Relaxed surfaces of MgSc2Zr2N5 (I4/mmm)

Miller indices refer to the conventional cell with roughly a = 3.2 Å, c = 22.5 Å. A slab's termination, or an adsorbate's site, needn't be the most stable one. Unless it was free, the lattice is the bulk crystal's, which may come from another functional.

A (001) slab (1 Mg, 5 N, 2 Sc and 2 Zr atoms), relaxed in r2SCAN with the first 4 atoms held:
10
Lattice="3.1981 0 0 0 3.1981 0 0 0 23.9875" pbc="T T F"
N 0 0 6.332
Sc 1.599 1.599 6.352
Sc 0 0 8.506
N 1.599 1.599 8.542
N 0 0 10.794
Zr 1.599 1.599 10.805
Mg 0 0 13
N 1.599 1.599 13.057
Zr 1.599 1.599 15.092
N 0 0 15.267

A (001) slab with H added as an adsorbate (1 H, 4 Mg, 20 N, 8 Sc and 8 Zr atoms), relaxed in r2SCAN with the first 24 atoms held:
41
Lattice="6.3962 0 0 0 6.3962 0 0 0 23.9875" pbc="T T F"
N 0 0 6.216
N 3.198 0 6.216
N 0 3.198 6.216
N 3.198 3.198 6.216
Zr 1.599 1.599 6.384
Zr 4.797 1.599 6.384
Zr 1.599 4.797 6.384
Zr 4.797 4.797 6.384
N 1.599 1.599 8.429
N 4.797 1.599 8.429
N 1.599 4.797 8.429
N 4.797 4.797 8.429
Mg 0 0 8.483
Mg 3.198 0 8.483
Mg 0 3.198 8.483
Mg 3.198 3.198 8.483
N 0 0 10.728
N 3.198 0 10.728
Zr 1.599 1.599 10.655
Zr 4.797 1.599 10.655
N 0 3.198 10.728
N 3.198 3.198 10.728
Zr 1.599 4.797 10.655
Zr 4.797 4.797 10.655
Sc 0 0.001 12.946
Sc 3.198 3.199 12.934
Sc 3.198 0.001 12.971
N 1.593 1.594 12.97
N 4.803 1.594 12.97
Sc 0 3.199 12.971
N 1.593 4.804 12.97
N 4.803 4.804 12.97
Sc 1.643 1.644 15.109
Sc 4.753 1.644 15.109
Sc 1.643 4.754 15.109
Sc 4.753 4.754 15.109
N 3.198 0.001 15.186
N 0 3.199 15.186
N 3.198 3.199 15.176
N 0 0.001 15.297
H 0 0.002 16.328

A (001) slab with H added as an adsorbate (1 H, 4 Mg, 20 N, 8 Sc and 8 Zr atoms), relaxed in r2SCAN with the first 16 atoms held:
41
Lattice="6.3962 0 0 0 6.3962 0 0 0 23.9875" pbc="T T F"
N 0 0 6.332
N 3.198 0 6.332
N 0 3.198 6.332
N 3.198 3.198 6.332
Sc 1.599 1.599 6.352
Sc 4.797 1.599 6.352
Sc 1.599 4.797 6.352
Sc 4.797 4.797 6.352
Sc 0 0 8.506
Sc 3.198 0 8.506
N 1.599 1.599 8.542
N 4.797 1.599 8.542
Sc 0 3.198 8.506
Sc 3.198 3.198 8.506
N 1.599 4.797 8.542
N 4.797 4.797 8.542
Zr 4.797 1.599 10.829
N 3.203 3.203 10.782
N 6.391 3.203 10.782
Zr 1.599 4.797 10.829
Zr 4.797 4.797 10.845
N 3.203 6.391 10.782
N 6.391 6.391 10.782
Zr 1.599 1.599 10.872
Mg 0.039 0.039 13.021
Mg 3.159 0.039 13.021
N 1.599 1.599 12.979
N 4.797 1.599 13.048
Mg 0.039 3.159 13.021
Mg 3.159 3.159 13.021
N 1.599 4.797 13.048
N 4.797 4.797 13.03
Zr 4.797 1.599 15.1
Zr 1.599 4.797 15.1
Zr 4.797 4.797 15.066
N 3.203 3.203 15.231
N 6.391 3.203 15.232
N 3.203 6.391 15.232
N 6.391 6.391 15.233
Zr 1.598 1.598 15.386
H 1.604 1.604 17.318

A (110) slab (4 Mg, 20 N, 8 Sc and 8 Zr atoms), relaxed in r2SCAN:
40
Lattice="4.5228 0 0 -2.2614 11.2207 0 0 0 21.7842" pbc="T T F"
N 2.261 0 7.463
N 0 2.27 7.527
N 2.261 4.464 7.542
N 0 6.757 7.542
N 2.261 8.951 7.527
Mg 0 0 7.573
Zr 2.261 2.181 7.579
Sc 0 4.497 7.58
Sc 2.261 6.724 7.58
Zr 0 9.04 7.579
N 2.261 2.224 9.703
N 0 8.997 9.703
N 0 0 9.787
Mg 2.261 0 9.767
Zr 0 2.163 9.776
N 0 4.474 9.752
Sc 2.261 4.51 9.771
Sc 0 6.711 9.771
N 2.261 6.746 9.752
Zr 2.261 9.058 9.776
Mg 0 0 12.017
N 2.261 0 11.997
Zr 2.261 2.163 12.009
Sc 0 4.51 12.013
N 2.261 4.474 12.032
N 0 6.746 12.032
Sc 2.261 6.711 12.013
Zr 0 9.058 12.009
N 0 2.224 12.081
N 2.261 8.997 12.081
Mg 2.261 0 14.211
Zr 0 2.181 14.206
N 0 4.464 14.242
Sc 2.261 4.497 14.205
Sc 0 6.724 14.205
N 2.261 6.757 14.242
Zr 2.261 9.04 14.206
N 0 0 14.321
N 2.261 2.27 14.257
N 0 8.951 14.257

A (110) slab with H added as an adsorbate (1 H, 8 Mg, 40 N, 16 Sc and 16 Zr atoms), relaxed in r2SCAN with the first 40 atoms held:
81
Lattice="9.0456 0 0 -2.2614 11.2207 0 0 0 21.7842" pbc="T T F"
N 2.261 0 6.213
N 6.784 0 6.213
Mg 0 0 6.323
Mg 4.523 0 6.323
Zr 2.261 2.181 6.329
Zr 6.784 2.181 6.329
N 0 2.27 6.277
N 4.523 2.27 6.277
Sc 0 4.497 6.33
N 2.261 4.464 6.292
Sc 4.523 4.497 6.33
N 6.784 4.464 6.292
Sc 2.261 6.724 6.33
Sc 6.784 6.724 6.33
N 0 6.757 6.292
N 4.523 6.757 6.292
Zr 0 9.04 6.329
N 2.261 8.951 6.277
Zr 4.523 9.04 6.329
N 6.784 8.951 6.277
N 0 0 8.537
Mg 2.261 0 8.517
N 4.523 0 8.537
Mg 6.784 0 8.517
Zr 0 2.163 8.526
N 2.261 2.224 8.453
Zr 4.523 2.163 8.526
N 6.784 2.224 8.453
N 0 4.474 8.502
Sc 2.261 4.51 8.521
N 4.523 4.474 8.502
Sc 6.784 4.51 8.521
Sc 0 6.711 8.521
N 2.261 6.746 8.502
Sc 4.523 6.711 8.521
N 6.784 6.746 8.502
N 0 8.997 8.453
N 4.523 8.997 8.453
Zr 2.261 9.058 8.526
Zr 6.784 9.058 8.526
Mg 0 0 10.69
Sc 0.001 4.525 10.736
Sc 4.522 4.512 10.747
Sc 2.262 6.709 10.747
Sc 6.784 6.696 10.736
N 2.228 0 10.774
Mg 4.523 0 10.764
N 6.818 0 10.774
N -0.001 2.21 10.845
Zr 2.261 2.174 10.766
N 4.523 2.212 10.826
Zr 6.784 2.18 10.764
N 2.264 4.474 10.779
N 6.782 4.476 10.783
N 0.003 6.744 10.783
N 4.52 6.747 10.779
Zr 0 9.041 10.764
N 2.261 9.009 10.826
Zr 4.524 9.047 10.766
N 6.785 9.011 10.845
Zr -0.001 2.324 12.945
Sc 2.289 4.507 12.941
Sc 6.755 4.509 12.944
Sc 0.029 6.711 12.944
Sc 4.495 6.714 12.941
Zr 6.786 8.897 12.945
Mg 2.297 -0.001 12.957
Mg 6.749 0.001 12.957
Zr 4.523 2.188 12.954
N 2.256 2.273 13.019
N 6.789 2.273 13.021
N 0 4.461 13.01
N 4.522 4.466 12.999
N 2.262 6.755 12.999
N 6.784 6.76 13.01
N -0.005 8.947 13.021
N 4.528 8.948 13.019
Zr 2.261 9.032 12.954
N 4.523 0 13.077
N 0 0 13.318
H 0 0 14.349

A (110) slab with H added as an adsorbate (1 H, 8 Mg, 40 N, 16 Sc and 16 Zr atoms), relaxed in r2SCAN with the first 40 atoms held:
81
Lattice="9.0456 0 0 -2.2614 11.2207 0 0 0 21.7842" pbc="T T F"
N 2.261 0 6.213
N 6.784 0 6.213
Mg 0 0 6.323
Mg 4.523 0 6.323
Zr 2.261 2.181 6.329
Zr 6.784 2.181 6.329
N 0 2.27 6.277
N 4.523 2.27 6.277
Sc 0 4.497 6.33
N 2.261 4.464 6.292
Sc 4.523 4.497 6.33
N 6.784 4.464 6.292
Sc 2.261 6.724 6.33
Sc 6.784 6.724 6.33
N 0 6.757 6.292
N 4.523 6.757 6.292
Zr 0 9.04 6.329
N 2.261 8.951 6.277
Zr 4.523 9.04 6.329
N 6.784 8.951 6.277
N 0 0 8.537
Mg 2.261 0 8.517
N 4.523 0 8.537
Mg 6.784 0 8.517
Zr 0 2.163 8.526
N 2.261 2.224 8.453
Zr 4.523 2.163 8.526
N 6.784 2.224 8.453
N 0 4.474 8.502
Sc 2.261 4.51 8.521
N 4.523 4.474 8.502
Sc 6.784 4.51 8.521
Sc 0 6.711 8.521
N 2.261 6.746 8.502
Sc 4.523 6.711 8.521
N 6.784 6.746 8.502
N 0 8.997 8.453
N 4.523 8.997 8.453
Zr 2.261 9.058 8.526
Zr 6.784 9.058 8.526
N 2.264 0.002 10.746
N 6.781 0.002 10.747
N -0.001 2.226 10.827
Zr 2.262 2.153 10.762
N 4.524 2.229 10.826
Zr 6.784 2.157 10.759
Sc 0.001 4.515 10.766
N 2.261 4.468 10.771
Sc 4.521 4.516 10.767
N 6.784 4.478 10.78
N 0 6.75 10.782
Sc 2.261 6.747 10.787
N 4.522 6.749 10.782
Sc 6.784 6.722 10.766
N 2.261 8.981 10.793
N 6.784 8.994 10.84
Zr 0.038 9.058 10.772
Zr 4.485 9.06 10.771
Mg 2.262 11.192 10.79
Mg 6.783 11.21 10.768
N 4.524 0.008 13.046
Zr -0.001 2.177 12.958
Zr 4.524 2.174 12.957
N 2.262 2.271 12.996
N 6.784 2.274 13
N -0.002 4.462 12.981
Sc 2.262 4.509 12.952
N 4.525 4.462 12.979
Sc 6.784 4.505 12.955
Sc 0.013 6.731 12.973
N 2.261 6.718 12.956
Sc 4.51 6.732 12.973
N 6.784 6.761 12.989
N -0.005 8.947 12.992
N 4.528 8.946 12.992
Zr 6.783 9.037 12.952
Mg -0.006 11.217 12.972
Mg 4.529 11.218 12.972
N -0.001 0.007 13.06
Zr 2.261 9.068 13.227
H 2.262 8.843 15.146
